Relaxed surfaces of Zr2Co12P7 (P-6)

Miller indices refer to the conventional cell with roughly a = 8.8 Å, c = 3.5 Å. A slab's termination, or an adsorbate's site, needn't be the most stable one. Unless it was free, the lattice is the bulk crystal's, which may come from another functional.

A (10-10) slab (24 Co, 14 P and 4 Zr atoms, net moment 13.2 μB), relaxed in RPBE with the first 21 atoms held:
42
Lattice="3.5819 0 0 0 8.9621 0 0 0 29.4343" pbc="T T F"
P 0 3.142 6.405
Co 1.791 1.356 6.559
Co 1.791 7.698 6.801
Co 0 5.268 7.009
P 0 8.955 6.97
Co 1.791 3.638 7.739
P 1.791 5.878 8.147
Co 0 1.894 8.258
Co 0 7.27 8.515
Co 1.791 0.133 9.137
P 1.791 2.336 9.553
Zr 0 4.481 9.884
Co 1.791 6.758 10.283
P 0 8.173 10.481
Co 0 1.399 10.694
Co 1.791 2.997 11.657
P 1.791 5.256 11.895
Co 0 6.723 12.148
Zr 1.791 0 12.471
P 0 2.118 12.783
Co 0 4.313 12.923
Co 1.791 5.999 14.007
P 0 7.641 14.145
Co 1.791 2.823 14.277
Co 0 0.843 14.57
P 0 4.478 15.061
Co 1.791 8.178 15.479
P 1.791 1.345 15.985
Co 0 6.422 15.96
Co 0 2.705 16.267
Co 1.791 4.632 16.893
P 1.791 6.852 17.307
Zr 0 8.949 17.755
Co 1.791 2.245 18.038
P 0 3.671 18.222
Co 0 5.887 18.386
Co 1.791 7.343 19.469
P 1.791 0.881 19.878
Co 0 2.224 19.852
Zr 1.791 4.538 20.027
Co 0 8.749 20.498
P 0 6.518 20.557

A (10-10) slab with O added as an adsorbate (48 Co, 1 O, 28 P and 8 Zr atoms, net moment 24.3 μB), relaxed in RPBE with the first 42 atoms held:
85
Lattice="7.1638 0 0 0 8.9621 0 0 0 29.4343" pbc="T T F"
P 0 3.142 6.405
P 3.582 3.142 6.405
Co 1.791 1.356 6.559
Co 5.373 1.356 6.559
Co 1.791 7.698 6.801
Co 5.373 7.698 6.801
Co 0 5.268 7.009
Co 3.582 5.268 7.009
P 0 8.955 6.97
P 3.582 8.955 6.97
Co 1.791 3.638 7.739
Co 5.373 3.638 7.739
P 1.791 5.878 8.147
P 5.373 5.878 8.147
Co 0 1.894 8.258
Co 3.582 1.894 8.258
Co 0 7.27 8.515
Co 3.582 7.27 8.515
Co 1.791 0.133 9.137
Co 5.373 0.133 9.137
P 1.791 2.336 9.553
P 5.373 2.336 9.553
Zr 0 4.481 9.884
Zr 3.582 4.481 9.884
Co 1.791 6.758 10.283
Co 5.373 6.758 10.283
P 0 8.173 10.481
P 3.582 8.173 10.481
Co 0 1.399 10.694
Co 3.582 1.399 10.694
Co 1.791 2.997 11.657
Co 5.373 2.997 11.657
P 1.791 5.256 11.895
P 5.373 5.256 11.895
Co 0 6.723 12.148
Co 3.582 6.723 12.148
Zr 1.791 0 12.471
Zr 5.373 0 12.471
P 0 2.118 12.783
P 3.582 2.118 12.783
Co 0 4.313 12.923
Co 3.582 4.313 12.923
Co 1.793 6.003 14.007
Co 5.371 6.003 14.007
P 0 7.644 14.145
P 3.582 7.638 14.147
Co 1.787 2.821 14.271
Co 5.377 2.821 14.271
Co 0 0.847 14.577
Co 3.582 0.839 14.565
P 0 4.485 15.065
P 3.582 4.496 15.057
Co 1.791 8.181 15.485
Co 5.372 8.181 15.485
P 1.789 1.352 15.98
P 5.375 1.352 15.98
Co 0 6.432 15.958
Co 3.582 6.433 15.974
Co 3.582 2.705 16.24
Co 0 2.719 16.287
Co 1.787 4.637 16.86
Co 5.377 4.637 16.86
P 1.786 6.842 17.315
P 5.378 6.842 17.315
Zr 0 0.012 17.728
Zr 3.582 0 17.764
Co 1.798 2.262 18.03
Co 5.366 2.262 18.03
P 3.582 3.689 18.154
P 0 3.707 18.268
Co 0 5.889 18.391
Co 3.582 5.862 18.41
Co 1.769 7.354 19.462
Co 5.395 7.354 19.462
Co 0 2.207 19.824
Co 3.582 2.257 19.826
P 1.782 0.886 19.865
P 5.382 0.886 19.865
Zr 1.934 4.459 20.214
Zr 5.23 4.459 20.214
P 3.582 6.659 20.522
Co 0 8.738 20.484
Co 3.582 8.803 20.469
P 0 6.468 20.567
O 3.582 3.675 21.21

A (10-10) slab (48 Co, 28 P and 8 Zr atoms, net moment 26.3 μB), relaxed in RPBE with the first 42 atoms held:
84
Lattice="7.1638 0 0 0 8.9621 0 0 0 29.4343" pbc="T T F"
P 0 3.142 6.405
P 3.582 3.142 6.405
Co 1.791 1.356 6.559
Co 5.373 1.356 6.559
Co 1.791 7.698 6.801
Co 5.373 7.698 6.801
Co 0 5.268 7.009
Co 3.582 5.268 7.009
P 0 8.955 6.97
P 3.582 8.955 6.97
Co 1.791 3.638 7.739
Co 5.373 3.638 7.739
P 1.791 5.878 8.147
P 5.373 5.878 8.147
Co 0 1.894 8.258
Co 3.582 1.894 8.258
Co 0 7.27 8.515
Co 3.582 7.27 8.515
Co 1.791 0.133 9.137
Co 5.373 0.133 9.137
P 1.791 2.336 9.553
P 5.373 2.336 9.553
Zr 0 4.481 9.884
Zr 3.582 4.481 9.884
Co 1.791 6.758 10.283
Co 5.373 6.758 10.283
P 0 8.173 10.481
P 3.582 8.173 10.481
Co 0 1.399 10.694
Co 3.582 1.399 10.694
Co 1.791 2.997 11.657
Co 5.373 2.997 11.657
P 1.791 5.256 11.895
P 5.373 5.256 11.895
Co 0 6.723 12.148
Co 3.582 6.723 12.148
Zr 1.791 0 12.471
Zr 5.373 0 12.471
P 0 2.118 12.783
P 3.582 2.118 12.783
Co 0 4.313 12.923
Co 3.582 4.313 12.923
Co 1.791 6 14.007
Co 5.373 6 14.007
P 0 7.641 14.144
P 3.582 7.642 14.144
Co 1.791 2.82 14.274
Co 5.373 2.82 14.274
Co 0 0.844 14.571
Co 3.582 0.844 14.572
P 0 4.48 15.06
P 3.582 4.48 15.06
Co 1.791 8.178 15.48
Co 5.373 8.178 15.48
P 1.791 1.347 15.985
P 5.373 1.347 15.985
Co 0 6.423 15.959
Co 3.582 6.423 15.959
Co 0 2.709 16.266
Co 3.582 2.708 16.266
Co 1.791 4.633 16.893
Co 5.373 4.633 16.893
P 1.791 6.853 17.307
P 5.372 6.853 17.307
Zr 0 8.951 17.752
Zr 3.582 8.951 17.753
Co 1.791 2.248 18.037
Co 5.372 2.248 18.037
P 0 3.673 18.221
P 3.582 3.673 18.221
Co 0 5.889 18.385
Co 3.582 5.89 18.387
Co 1.79 7.344 19.47
Co 5.374 7.344 19.47
P 1.791 0.879 19.877
P 5.373 0.879 19.877
Co 0 2.225 19.851
Co 3.582 2.225 19.851
Zr 1.791 4.54 20.027
Zr 5.373 4.54 20.027
Co 0 8.749 20.5
Co 3.582 8.748 20.497
P 0 6.519 20.559
P 3.582 6.518 20.56
